Relaxed surfaces of Y3Ta3Sb6Ir4PtOs (P-62m)

Miller indices refer to the conventional cell with roughly a = 7.4 Å, c = 7.5 Å. A slab's termination, or an adsorbate's site, needn't be the most stable one. Unless it was free, the lattice is the bulk crystal's, which may come from another functional.

A (0001) slab (8 Ir, 2 Os, 2 Pt, 12 Sb, 6 Ta and 6 Y atoms), relaxed in r2SCAN with the first 16 atoms held:
36
Lattice="7.3365 0 0 -3.6683 6.3536 0 0 0 28.8565" pbc="T T F"
Sb 2.048 0 11.401
Sb -1.024 1.773 11.401
Sb 2.644 4.58 11.401
Pt 0 0 13.419
Y 4.455 0 13.419
Y 1.441 2.496 13.419
Y -2.227 3.858 13.419
Sb 2.048 0 15.437
Sb -1.024 1.773 15.437
Sb 2.644 4.58 15.437
Ir 3.668 2.118 15.895
Ir 0 4.236 15.895
Os 0 0 17.313
Ta 4.609 0 17.313
Ta 1.364 2.362 17.313
Ta -2.305 3.992 17.313
Sb 2.199 0 7.572
Sb -1.099 1.904 7.572
Sb 2.569 4.45 7.572
Ir 3.668 2.118 8.464
Ir 0 4.236 8.464
Os 0 0 9.474
Ta 4.683 0 9.493
Ta 1.327 2.298 9.493
Ta -2.342 4.056 9.493
Ir 3.668 2.118 11.217
Ir 0 4.236 11.217
Ir 3.668 2.118 18.672
Ir 0 4.236 18.672
Sb 2.041 0 19.192
Sb -1.02 1.767 19.192
Sb 2.648 4.586 19.192
Pt 0 0 21.116
Y 4.473 0 21.097
Y 1.432 2.48 21.097
Y -2.237 3.874 21.097

A (10-12) slab (16 Ir, 4 Os, 4 Pt, 24 Sb, 12 Ta and 12 Y atoms), relaxed in r2SCAN:
72
Lattice="7.3365 0 0 0 14.9035 0 0 0 28.4579" pbc="T T F"
Sb 2.241 1.369 7.604
Sb 2.869 6.934 8.247
Y 5.108 11.831 8.247
Sb 6.235 14.578 8.238
Ta 1.529 3.993 8.478
Sb 5.972 4.389 8.621
Ir 0.351 6.343 8.76
Os 7.331 1.926 9.265
Pt 3.761 9.353 9.285
Ir 3.647 14.374 9.305
Ta 4.488 2.025 9.431
Y 0.827 9.2 9.404
Ir 3.638 4.58 9.77
Sb 2.485 11.979 9.82
Ir 7.187 12.537 10.215
Ta 1.231 14.817 10.284
Y 5.283 7.092 10.396
Sb 5.664 10.403 10.934
Sb 1.858 2.948 11.017
Y 1.484 6.159 11.239
Ta 4.988 13.5 11.238
Ir 3.644 1.043 11.674
Sb 6.301 1.534 11.719
Sb 2.704 8.945 11.903
Ir 0.035 8.955 12.451
Ta 0.947 11.489 12.476
Os 3.648 11.474 12.508
Y 4.428 4.095 12.563
Ir 7.327 14.1 12.598
Pt 0.006 3.97 12.764
Sb 2.603 13.964 13.159
Sb 6.33 6.601 13.364
Ir 3.701 7.158 13.659
Ta 5.039 9.513 13.803
Y 1.423 1.868 13.989
Sb 5.725 12.511 14.094
Sb 2.057 5.113 14.364
Y 5.092 0.853 14.469
Ta 1.371 8.111 14.655
Ir 0.033 10.466 14.798
Sb 2.662 11.023 15.094
Sb 6.271 3.66 15.299
Pt 3.674 13.654 15.694
Ir 3.659 3.525 15.86
Y 0.76 13.53 15.895
Ta 4.615 6.135 15.982
Os 7.316 6.15 15.95
Ir 3.703 8.669 16.007
Sb 6.373 8.679 16.555
Sb 2.633 1.187 16.738
Ir 7.312 1.677 16.784
Ta 1.32 4.124 17.22
Y 5.152 11.465 17.219
Sb 5.527 14.676 17.441
Sb 1.995 7.221 17.524
Y 1.615 10.532 18.062
Ta 4.899 2.808 18.173
Ir 3.518 5.088 18.243
Sb 6.153 5.645 18.638
Ir 7.307 13.045 18.688
Ta 0.82 0.696 19.027
Y 4.495 8.424 19.054
Os 3.663 0.795 19.192
Ir 7.315 3.25 19.153
Pt 0.093 8.271 19.172
Ir 4.019 11.281 19.698
Sb 2.304 13.236 19.837
Ta 5.197 13.631 19.979
Sb 2.567 3.046 20.22
Y 1.44 5.793 20.211
Sb 6.538 10.69 20.211
Sb 5.909 1.352 20.854

A (11-22) slab (16 Ir, 4 Os, 4 Pt, 24 Sb, 12 Ta and 12 Y atoms), relaxed in r2SCAN with the first 36 atoms held:
72
Lattice="10.6989 0 0 0 12.7072 0 0 0 25.0075" pbc="T T F"
Pt 5.668 0 10.32
Os 0.319 6.354 10.32
Sb 2.795 0 10.427
Sb 8.248 6.354 10.524
Sb 2.386 4.58 10.861
Y 5.129 6.354 10.893
Sb 2.386 8.127 10.861
Ta 10.372 0 11.005
Sb 7.839 1.773 10.959
Sb 7.839 10.934 10.959
Ir 1.351 2.118 11.292
Ta 10.082 3.992 11.313
Ta 10.082 8.716 11.313
Ir 1.351 10.589 11.292
Y 4.68 2.496 11.369
Y 4.68 10.212 11.369
Ir 7.47 4.236 12.018
Ir 7.47 8.471 12.018
Os 8.502 0 12.99
Pt 3.153 6.354 12.99
Sb 0.28 6.354 13.097
Sb 5.733 0 13.194
Sb 10.569 1.773 13.531
Sb 10.569 10.934 13.531
Y 2.613 0 13.563
Sb 5.324 4.58 13.629
Sb 5.324 8.127 13.629
Ta 7.857 6.354 13.675
Ta 7.567 2.362 13.983
Y 2.165 3.858 14.039
Ir 9.534 4.236 13.962
Ir 9.534 8.471 13.962
Y 2.165 8.849 14.039
Ta 7.567 10.345 13.983
Ir 4.955 2.118 14.688
Ir 4.955 10.589 14.688
Sb 5.294 6.354 7.637
Sb 0.133 0 7.668
Os 2.753 0 7.927
Sb 4.803 1.869 7.914
Pt 8.061 6.354 7.896
Sb 4.803 10.838 7.914
Sb 10.408 4.582 8.134
Sb 10.408 8.125 8.134
Y 7.867 0 8.334
Ta 2.332 6.354 8.511
Ta 1.879 2.373 8.731
Ta 1.879 10.334 8.731
Y 7.127 3.856 8.76
Ir 3.893 4.255 8.807
Ir 3.893 8.452 8.807
Y 7.127 8.851 8.76
Ir 9.948 2.099 9.397
Ir 9.948 10.609 9.397
Os 6.149 6.354 15.604
Pt 0.813 0 15.697
Sb 8.569 0 16.033
Y 0.435 6.354 16.196
Ta 5.412 0 16.272
Ir 7.032 2.181 16.447
Ta 5.116 3.988 16.403
Sb 8.152 4.663 16.444
Sb 8.152 8.044 16.444
Ta 5.116 8.719 16.403
Ir 7.032 10.527 16.447
Y 10.483 2.673 16.516
Y 10.483 10.034 16.516
Sb 2.953 1.622 16.587
Sb 2.953 11.085 16.587
Ir 2.405 4.136 16.77
Ir 2.405 8.571 16.77
Sb 3.622 6.354 17.308

A (11-23) slab (20 Ir, 5 Os, 5 Pt, 30 Sb, 15 Ta and 15 Y atoms), relaxed in r2SCAN with the first 33 atoms held:
90
Lattice="12.7072 0 0 6.3536 13.4814 0 0 0 25.9927" pbc="T T F"
Ta 6.354 1.481 11.372
Sb 6.354 4.655 11.423
Ta 2.362 1.136 11.616
Ta 10.345 1.136 11.616
Sb 10.934 4.168 11.768
Sb 14.481 4.168 11.768
Ir 8.471 11.917 11.79
Ir 16.943 11.917 11.79
Pt 6.354 7.493 11.888
Ir 4.236 3.068 11.986
Ir 8.471 3.068 11.986
Y 12.707 6.85 12.342
Sb 12.707 9.981 12.599
Y 3.858 6.317 12.72
Y 8.849 6.317 12.72
Sb 4.58 9.494 12.944
Sb 8.127 9.494 12.944
Os 12.707 12.736 12.947
Sb 12.707 1.661 13.542
Ta 6.354 11.968 13.491
Ta 10.345 11.623 13.735
Ta 15.069 11.623 13.735
Sb 4.58 1.174 13.887
Sb 8.127 1.174 13.887
Ir 10.589 8.923 13.909
Ir 14.825 8.923 13.909
Pt 12.707 4.498 14.007
Ir 2.118 0.074 14.105
Ir 10.589 0.074 14.105
Y 6.354 3.856 14.461
Sb 6.354 6.987 14.718
Y 2.496 3.322 14.839
Y 10.212 3.322 14.839
Pt 12.707 0.355 8.135
Sb 6.354 2.732 8.158
Y 12.707 13.258 8.391
Sb 1.826 2.396 8.575
Sb 10.882 2.396 8.575
Y 8.873 12.768 8.714
Y 16.541 12.768 8.714
Os 6.354 5.197 8.976
Sb 12.707 7.67 9.111
Sb 4.469 7.165 9.327
Sb 8.239 7.165 9.327
Ta 12.707 4.707 9.529
Ta 3.989 4.168 9.631
Ta 8.719 4.168 9.631
Ir 4.266 1.384 9.688
Ir 8.441 1.384 9.688
Pt 12.707 10.495 9.772
Ir 10.585 6.136 10.096
Ir 14.83 6.136 10.096
Y 6.354 9.812 10.295
Sb 6.354 12.973 10.551
Y 10.264 9.165 10.668
Y 15.151 9.165 10.668
Sb 10.975 12.378 10.846
Sb 14.439 12.378 10.846
Os 12.707 2.239 10.862
Sb 11.024 6.495 15.001
Sb 14.39 6.495 15.001
Os 6.354 9.805 15.107
Ir 4.204 5.737 15.695
Ir 8.503 5.737 15.695
Ta 12.707 9.058 15.797
Ta 8.718 8.708 15.894
Ta 16.697 8.708 15.894
Sb 12.707 12.192 15.893
Ir 10.553 10.563 16.109
Ir 14.861 10.563 16.109
Pt 6.354 1.581 16.165
Sb 8.066 11.719 16.187
Sb 17.348 11.719 16.187
Y 12.707 1.104 16.578
Y 3.706 0.457 16.81
Y 9.001 0.457 16.81
Os 12.707 6.853 17.114
Sb 4.725 3.523 17.415
Sb 7.983 3.523 17.415
Ta 6.354 5.896 17.45
Ir 2.214 2.914 17.556
Ir 10.493 2.914 17.556
Ta 10.36 5.59 17.577
Ta 15.055 5.59 17.577
Ir 4.17 7.266 17.991
Ir 8.537 7.266 17.991
Sb 6.354 8.874 17.961
Sb 10.836 8.659 18.225
Sb 14.578 8.659 18.225
Sb 12.707 4.01 18.319

A (0001) slab (16 Ir, 4 Os, 4 Pt, 24 Sb, 12 Ta and 12 Y atoms), relaxed in r2SCAN:
72
Lattice="7.3365 0 0 0 12.7072 0 0 0 30.8746" pbc="T T F"
Pt 7.191 12.458 7.811
Y 1.527 10.233 7.938
Y 4.4 12.663 7.925
Y 5.105 8.956 8.075
Sb 5.847 6.291 9.447
Sb 6.315 1.954 9.451
Sb 2.57 4.416 9.461
Sb 2.618 7.972 9.537
Sb 1.954 0.113 9.614
Sb 6.317 11.013 9.798
Ir 0.006 8.564 10.152
Ir 3.662 10.579 10.214
Ir 3.713 2.013 10.308
Ir 7.314 4.24 10.462
Ta 4.964 4.014 11.437
Os 3.663 6.34 11.446
Ta 0.944 6.385 11.44
Ta 1.381 2.38 11.54
Ta 5.019 8.667 11.513
Ta 1.406 10.361 11.517
Os 0.026 0.029 11.57
Ta 4.645 0.025 11.555
Ir 7.315 8.459 12.983
Ir 3.668 10.577 13.01
Ir 3.699 2.15 13.127
Ir 0.024 4.253 13.19
Sb 2.074 0.017 13.432
Sb 6.343 1.787 13.434
Sb 2.655 4.611 13.38
Sb 5.698 6.332 13.366
Sb 2.635 8.121 13.364
Sb 6.323 10.94 13.427
Y 5.128 3.858 15.447
Y 0.774 6.364 15.415
Pt 3.669 6.367 15.399
Y 5.126 8.872 15.415
Y 1.46 10.211 15.428
Pt 0 0.013 15.476
Y 4.442 0.01 15.459
Y 1.458 2.518 15.46
Sb 2.654 4.586 17.447
Sb 5.742 6.371 17.443
Sb 2.674 8.141 17.44
Sb 6.303 1.768 17.511
Sb 6.324 10.965 17.495
Sb 2.029 12.686 17.508
Ir 0.03 8.504 17.748
Ir 3.693 10.606 17.685
Ir 3.647 2.105 17.892
Ir 0 4.224 17.864
Ta 0.977 6.379 19.32
Os 3.695 6.383 19.304
Ta 5.049 8.733 19.335
Ta 4.613 0.031 19.435
Ta 1.351 2.313 19.361
Ta 5.074 4.008 19.358
Ta 1.296 10.368 19.437
Os 7.331 12.694 19.429
Ir 3.646 10.594 20.412
Ir 0.045 8.366 20.566
Ir 3.674 2.21 20.722
Ir 7.33 4.225 20.661
Sb 2.649 4.66 21.077
Sb 6.286 1.618 21.337
Sb 5.622 6.467 21.26
Sb 2.647 8.308 21.424
Sb 6.238 10.769 21.413
Sb 2.179 12.645 21.428
Y 1.437 2.603 22.799
Y 5.195 3.88 22.937
Y 0.732 6.309 22.949
Pt 3.522 6.104 23.064
